Relaxed structures: P-421c Pd4S(001) on I-4 ZnGa2S4(100)

2 cells of Pd4S(001) on 1 of ZnGa2S4(100), with [010] along [010]; the film is strained by +2.8% and +0.6% in the plane and −1.7% along its normal. The learned potential PET-MAD placed the film on the substrate, for up to three pairs of terminations. DFT then relaxed up to 6 Å on each side of the interface, with the rest of the substrate held and the rest of the film rigid, and the same atoms of each slab alone.

The interface (14 Ga, 40 Pd, 38 S and 7 Zn atoms), relaxed in r2SCAN+rVV10:
99
Lattice="5.2788 0 0 0 10.3367 0 0 0 46.08" pbc="T T F"
S 1.373 1.212 7.074
S 3.924 3.956 7.187
Ga 2.604 2.518 8.315
Zn 0.304 0.399 8.798
Ga 4.95 4.748 8.91
S 3.95 6.545 9.827
S 3.9 1.396 9.934
S 1.371 3.785 9.919
S 1.383 8.983 9.871
Ga 0.016 7.769 11.227
Ga 2.666 10.332 11.218
Zn 2.616 5.214 11.253
S 1.312 1.339 12.491
S 4.01 3.832 12.53
S 1.33 6.544 12.626
S 3.907 8.981 12.564
Zn 0 0 13.869
Ga 2.639 2.584 13.869
Ga 0 5.168 13.869
S 3.942 6.524 15.129
S 3.976 1.356 15.249
S 1.26 3.813 15.206
S 1.38 8.981 15.172
Ga 2.639 0 16.509
Zn 2.639 5.168 16.509
Ga 0 7.753 16.509
S 1.302 1.356 17.768
S 4.019 3.813 17.811
S 3.899 8.981 17.846
S 1.337 6.524 17.888
Zn 0 0 19.148
Ga 2.639 2.584 19.148
Ga 0 5.168 19.148
S 3.933 6.565 20.357
S 1.401 8.976 20.421
S 3.979 1.35 20.538
S 1.261 3.824 20.487
Ga 0 7.766 21.744
Zn 2.588 5.26 21.761
Ga 2.669 10.295 21.79
S 1.24 1.248 23.003
S 4.089 3.976 22.967
S 1.301 6.624 23.177
S 3.964 8.962 23.183
Ga 2.655 2.659 24.087
Ga 5.014 5.529 24.551
Zn 0.376 10.017 24.586
S 1.387 4.057 25.425
S 3.734 1.156 25.498
Pd 2.525 9.559 26.023
Pd 4.761 7.552 26.081
Pd 3.362 5.004 26.339
Pd 5.028 2.704 26.635
Pd 2.213 7.212 27.079
Pd 5.189 10.196 27.122
Pd 2.301 1.688 27.36
Pd 0.474 5.231 27.49
S 0.802 8.44 28.243
S 0.988 3.158 28.597
Pd 4.319 7.107 28.943
Pd 2.795 9.566 28.912
Pd 2.903 4.399 28.998
Pd 4.38 1.865 29.143
Pd 1.688 6.97 29.985
Pd 0.124 9.646 30.077
Pd 1.723 1.664 30.16
Pd 0.129 4.599 30.175
S 3.601 0.515 30.971
S 3.487 5.798 30.96
Pd 4.789 2.363 31.826
Pd 2.344 3.907 31.823
Pd 4.789 7.531 31.826
Pd 2.344 9.075 31.823
Pd 2.148 1.322 32.826
Pd 4.98 4.949 32.822
Pd 2.148 6.491 32.826
Pd 4.98 10.118 32.822
S 0.922 3.135 33.709
S 0.922 8.304 33.709
Pd 4.328 1.923 34.567
Pd 2.801 4.346 34.565
Pd 4.328 7.091 34.567
Pd 2.801 9.514 34.565
Pd 1.664 1.802 35.542
Pd 0.182 4.471 35.539
Pd 1.664 6.97 35.542
Pd 0.182 9.639 35.539
S 3.564 0.55 36.373
S 3.564 5.718 36.373
Pd 4.699 2.324 37.425
Pd 2.414 3.958 37.423
Pd 4.699 7.492 37.425
Pd 2.414 9.126 37.423
Pd 2.059 1.328 38.191
Pd 5.054 4.95 38.187
Pd 2.059 6.497 38.191
Pd 5.054 10.119 38.187
S 0.918 3.141 39.012
S 0.918 8.31 39.012

The strained slab of P-421c Pd4S(001) alone (40 Pd and 10 S atoms), relaxed in r2SCAN+rVV10:
50
Lattice="5.2788 0 0 0 10.3367 0 0 0 25.6" pbc="T T F"
Pd 5.013 2.788 6.572
Pd 5.015 7.954 6.57
Pd 3.687 0.161 6.811
Pd 3.687 5.332 6.812
Pd 2.443 2.512 7.092
Pd 2.446 7.686 7.092
Pd 0.973 0.238 7.49
Pd 0.974 5.41 7.49
S 0.873 3.336 8.426
S 0.872 8.501 8.427
Pd 4.364 1.865 9.089
Pd 4.364 7.034 9.089
Pd 2.945 4.388 9.2
Pd 2.946 9.558 9.201
Pd 1.725 1.83 10.063
Pd 1.725 6.998 10.063
Pd 0.206 4.575 10.211
Pd 0.207 9.743 10.211
S 3.55 0.631 11.038
S 3.55 5.799 11.039
Pd 4.811 2.405 11.882
Pd 2.366 3.949 11.878
Pd 4.811 7.573 11.882
Pd 2.366 9.118 11.878
Pd 2.17 1.365 12.882
Pd 5.002 4.991 12.877
Pd 2.17 6.533 12.882
Pd 5.002 10.16 12.877
S 0.944 3.178 13.764
S 0.944 8.346 13.764
Pd 4.35 1.965 14.622
Pd 2.823 4.388 14.62
Pd 4.35 7.133 14.622
Pd 2.823 9.556 14.62
Pd 1.686 1.844 15.598
Pd 0.204 4.513 15.594
Pd 1.686 7.012 15.598
Pd 0.204 9.682 15.594
S 3.586 0.592 16.429
S 3.586 5.76 16.429
Pd 4.721 2.366 17.48
Pd 2.436 4 17.478
Pd 4.721 7.535 17.48
Pd 2.436 9.168 17.478
Pd 2.081 1.37 18.246
Pd 5.077 4.992 18.242
Pd 2.081 6.539 18.246
Pd 5.077 10.161 18.242
S 0.94 3.183 19.068
S 0.94 8.352 19.068

The interface (14 Ga, 40 Pd, 38 S and 7 Zn atoms), relaxed in r2SCAN+rVV10:
99
Lattice="5.2788 0 0 0 10.3367 0 0 0 46.08" pbc="T T F"
S 1.373 1.212 7.098
S 3.924 3.956 7.211
Ga 2.604 2.518 8.339
Zn 0.304 0.399 8.822
Ga 4.95 4.748 8.934
S 1.371 3.785 9.943
S 3.95 6.545 9.851
S 1.383 8.983 9.895
S 3.9 1.396 9.958
Ga 2.666 10.332 11.242
Zn 2.616 5.214 11.277
Ga 0.016 7.769 11.251
S 1.312 1.339 12.515
S 4.01 3.832 12.554
S 3.907 8.981 12.588
S 1.33 6.544 12.65
Zn 0 0 13.893
Ga 2.639 2.584 13.893
Ga 0 5.168 13.893
S 1.26 3.813 15.23
S 3.942 6.524 15.153
S 1.38 8.981 15.196
S 3.976 1.356 15.273
Ga 2.639 0 16.533
Zn 2.639 5.168 16.533
Ga 0 7.753 16.533
S 1.302 1.356 17.792
S 4.019 3.813 17.835
S 1.337 6.524 17.913
S 3.899 8.981 17.87
Zn 0 0 19.172
Ga 2.639 2.584 19.172
Ga 0 5.168 19.172
S 3.99 1.355 20.547
S 1.249 3.799 20.51
S 3.942 6.507 20.467
S 1.355 8.955 20.452
Ga 2.638 10.304 21.748
Zn 2.599 5.141 21.837
Ga 0.013 7.736 21.836
S 1.436 1.367 23.036
S 3.987 3.916 23.246
S 1.359 6.563 23.203
S 3.901 9.04 23.182
Zn 0.11 0.137 24.472
Ga 2.99 2.256 24.549
Ga 5.068 5.462 24.523
Pd 3.037 9.797 25.568
S 1.22 3.056 25.885
S 0.781 8.819 26.048
Pd 4.426 7.148 26.215
Pd 4.633 1.766 26.306
Pd 0.986 5.199 26.61
S 3.147 5.72 27.435
S 3.107 0.621 27.564
Pd 1.884 7.643 27.801
Pd 1.798 2.468 28.114
Pd 4.532 9.17 28.085
Pd 4.263 3.89 28.163
Pd 4.591 6.568 29.097
Pd 4.6 1.402 29.184
Pd 1.741 5.039 29.243
Pd 1.73 10.051 29.163
S 0.493 3.246 30.133
S 0.455 8.366 30.172
Pd 2.344 2.005 30.835
Pd 2.372 7.242 30.794
Pd 3.917 4.434 30.932
Pd 3.912 9.605 30.872
Pd 4.995 1.842 31.918
Pd 1.265 4.62 31.916
Pd 4.995 7.01 31.918
Pd 1.265 9.788 31.916
S 3.134 0.641 32.784
S 3.134 5.809 32.784
Pd 1.911 2.455 33.667
Pd 4.356 4 33.67
Pd 1.911 7.624 33.667
Pd 4.356 9.168 33.67
Pd 4.564 1.425 34.66
Pd 1.701 5.028 34.662
Pd 4.564 6.593 34.66
Pd 1.701 10.196 34.662
S 0.491 3.228 35.556
S 0.491 8.396 35.556
Pd 2.342 2.017 36.368
Pd 3.924 4.44 36.375
Pd 2.342 7.185 36.368
Pd 3.924 9.608 36.375
Pd 4.966 1.81 37.481
Pd 1.296 4.65 37.48
Pd 4.966 6.978 37.481
Pd 1.296 9.818 37.48
S 3.133 0.637 38.272
S 3.133 5.805 38.272
Pd 1.974 2.467 38.982
Pd 4.308 3.989 38.993
Pd 1.974 7.635 38.982
Pd 4.308 9.157 38.993

The strained slab of P-421c Pd4S(001) alone (40 Pd and 10 S atoms), relaxed in r2SCAN+rVV10:
50
Lattice="5.2788 0 0 0 10.3367 0 0 0 25.6" pbc="T T F"
Pd 4.321 7.522 6.483
Pd 2.76 9.985 6.713
Pd 0.215 0.383 6.863
Pd 0.791 5.396 6.877
S 3.614 1.723 7.008
S 2.998 5.916 7.334
Pd 4.053 3.897 7.893
Pd 1.741 7.74 8.047
Pd 1.666 2.404 8.133
Pd 4.329 9.055 8.618
Pd 4.396 1.465 9.228
Pd 4.476 6.382 9.157
Pd 1.773 4.995 9.309
Pd 1.693 10.181 9.27
S 0.469 3.233 10.14
S 0.495 8.396 10.228
Pd 2.373 7.234 10.909
Pd 2.299 2.049 10.958
Pd 3.914 4.392 10.969
Pd 3.857 9.669 11.106
Pd 4.965 1.865 11.991
Pd 1.234 4.643 11.989
Pd 4.965 7.033 11.991
Pd 1.234 9.811 11.989
S 3.103 0.664 12.857
S 3.103 5.832 12.857
Pd 1.881 2.478 13.74
Pd 4.326 4.023 13.744
Pd 1.881 7.647 13.74
Pd 4.326 9.191 13.744
Pd 4.534 1.448 14.733
Pd 1.671 5.051 14.735
Pd 4.534 6.616 14.733
Pd 1.671 10.219 14.735
S 0.46 3.251 15.629
S 0.46 8.419 15.629
Pd 2.311 2.039 16.442
Pd 3.893 4.463 16.448
Pd 2.311 7.208 16.442
Pd 3.893 9.631 16.448
Pd 4.935 1.833 17.554
Pd 1.265 4.673 17.553
Pd 4.935 7.001 17.554
Pd 1.265 9.841 17.553
S 3.103 0.66 18.345
S 3.103 5.828 18.345
Pd 1.944 2.49 19.055
Pd 4.277 4.011 19.066
Pd 1.944 7.658 19.055
Pd 4.277 9.18 19.066

The interface (14 Ga, 40 Pd, 38 S and 7 Zn atoms), relaxed in r2SCAN+rVV10:
99
Lattice="5.2788 0 0 0 10.3367 0 0 0 46.08" pbc="T T F"
S 1.373 1.212 7.003
S 3.924 3.956 7.116
Ga 2.604 2.518 8.243
Zn 0.304 0.399 8.726
Ga 4.95 4.748 8.839
S 1.371 3.785 9.848
S 3.95 6.545 9.756
S 1.383 8.983 9.799
S 3.9 1.396 9.863
Ga 2.666 10.332 11.147
Zn 2.616 5.214 11.182
Ga 0.016 7.769 11.156
S 1.312 1.339 12.42
S 4.01 3.832 12.459
S 3.907 8.981 12.493
S 1.33 6.544 12.555
Zn 0 0 13.798
Ga 2.639 2.584 13.798
Ga 0 5.168 13.798
S 1.26 3.813 15.135
S 3.942 6.524 15.058
S 1.38 8.981 15.101
S 3.976 1.356 15.178
Ga 2.639 0 16.438
Zn 2.639 5.168 16.438
Ga 0 7.753 16.438
S 1.302 1.356 17.697
S 4.019 3.813 17.74
S 1.337 6.524 17.817
S 3.899 8.981 17.774
Zn 0 0 19.077
Ga 2.639 2.584 19.077
Ga 0 5.168 19.077
S 3.951 6.565 20.3
S 1.264 3.824 20.415
S 1.375 8.956 20.365
S 3.971 1.338 20.462
Zn 2.598 5.269 21.68
Ga 0.019 7.727 21.722
Ga 2.654 10.281 21.697
S 4.041 3.862 22.818
S 1.355 1.181 23.084
S 3.878 8.903 23.051
S 1.31 6.535 23.172
Ga 2.698 2.659 24.187
Ga 5.238 5.062 24.335
Zn 5.118 10.289 24.418
S 4.15 1.679 25.557
S 1.474 3.894 25.624
S 4.261 5.987 26.163
S 4.421 9.234 26.578
Pd 0.603 2.269 27.07
Pd 2.241 5.553 27.196
Pd 3.162 0.701 27.37
Pd 0.272 7.457 27.388
Pd 5.085 4.768 28.044
Pd 2.873 8.307 28.169
Pd 0.52 10.112 28.229
Pd 2.814 3.178 28.369
S 1.646 6.676 29.25
S 1.675 1.441 29.317
Pd 3.495 0.121 30.014
Pd 5.025 2.611 29.959
Pd 3.392 5.418 30.039
Pd 5.016 7.883 30.052
Pd 0.733 5.205 30.871
Pd 0.864 0.059 31.083
Pd 2.397 2.818 31.095
Pd 2.363 7.975 31.066
S 4.259 4.001 31.902
S 4.259 9.169 31.902
Pd 3.037 0.648 32.785
Pd 0.203 2.192 32.788
Pd 3.037 5.816 32.785
Pd 0.203 7.36 32.788
Pd 2.841 3.232 33.788
Pd 0.394 4.774 33.784
Pd 2.841 8.401 33.788
Pd 0.394 9.942 33.784
S 1.616 1.418 34.647
S 1.616 6.587 34.647
Pd 3.506 0.189 35.528
Pd 5.011 2.651 35.529
Pd 3.506 5.358 35.528
Pd 5.011 7.82 35.529
Pd 0.881 0.091 36.483
Pd 2.354 2.752 36.483
Pd 0.881 5.259 36.483
Pd 2.354 7.92 36.483
S 4.254 3.999 37.508
S 4.254 9.168 37.508
Pd 3.022 0.675 38.286
Pd 0.22 2.163 38.289
Pd 3.022 5.843 38.286
Pd 0.22 7.331 38.289
Pd 2.756 3.21 39.084
Pd 0.479 4.797 39.08
Pd 2.756 8.378 39.084
Pd 0.479 9.965 39.08

The strained slab of P-421c Pd4S(001) alone (40 Pd and 10 S atoms), relaxed in r2SCAN+rVV10:
50
Lattice="5.2788 0 0 0 10.3367 0 0 0 25.6" pbc="T T F"
S 4.264 3.974 6.57
S 4.265 9.144 6.57
Pd 3.05 0.629 7.355
Pd 0.195 2.148 7.357
Pd 3.052 5.797 7.355
Pd 0.194 7.318 7.357
Pd 2.832 3.208 8.197
Pd 0.416 4.738 8.198
Pd 2.832 8.376 8.196
Pd 0.415 9.906 8.2
S 1.622 1.391 9.129
S 1.622 6.56 9.128
Pd 3.505 0.177 10.028
Pd 5.015 2.605 10.031
Pd 3.505 5.345 10.028
Pd 5.015 7.772 10.031
Pd 0.859 0.013 10.983
Pd 2.381 2.772 10.983
Pd 0.859 5.182 10.982
Pd 2.381 7.94 10.983
S 4.259 3.975 11.86
S 4.259 9.143 11.86
Pd 3.036 0.622 12.742
Pd 0.203 2.166 12.746
Pd 3.036 5.79 12.742
Pd 0.203 7.334 12.746
Pd 2.84 3.207 13.746
Pd 0.394 4.748 13.742
Pd 2.84 8.375 13.746
Pd 0.394 9.916 13.742
S 1.615 1.392 14.605
S 1.615 6.561 14.605
Pd 3.506 0.163 15.486
Pd 5.011 2.626 15.487
Pd 3.506 5.332 15.486
Pd 5.011 7.794 15.487
Pd 0.881 0.065 16.441
Pd 2.353 2.726 16.441
Pd 0.881 5.233 16.441
Pd 2.353 7.894 16.441
S 4.254 3.973 17.466
S 4.254 9.142 17.466
Pd 3.021 0.649 18.244
Pd 0.22 2.137 18.248
Pd 3.021 5.817 18.244
Pd 0.22 7.305 18.248
Pd 2.755 3.184 19.042
Pd 0.479 4.771 19.038
Pd 2.755 8.352 19.042
Pd 0.479 9.939 19.038
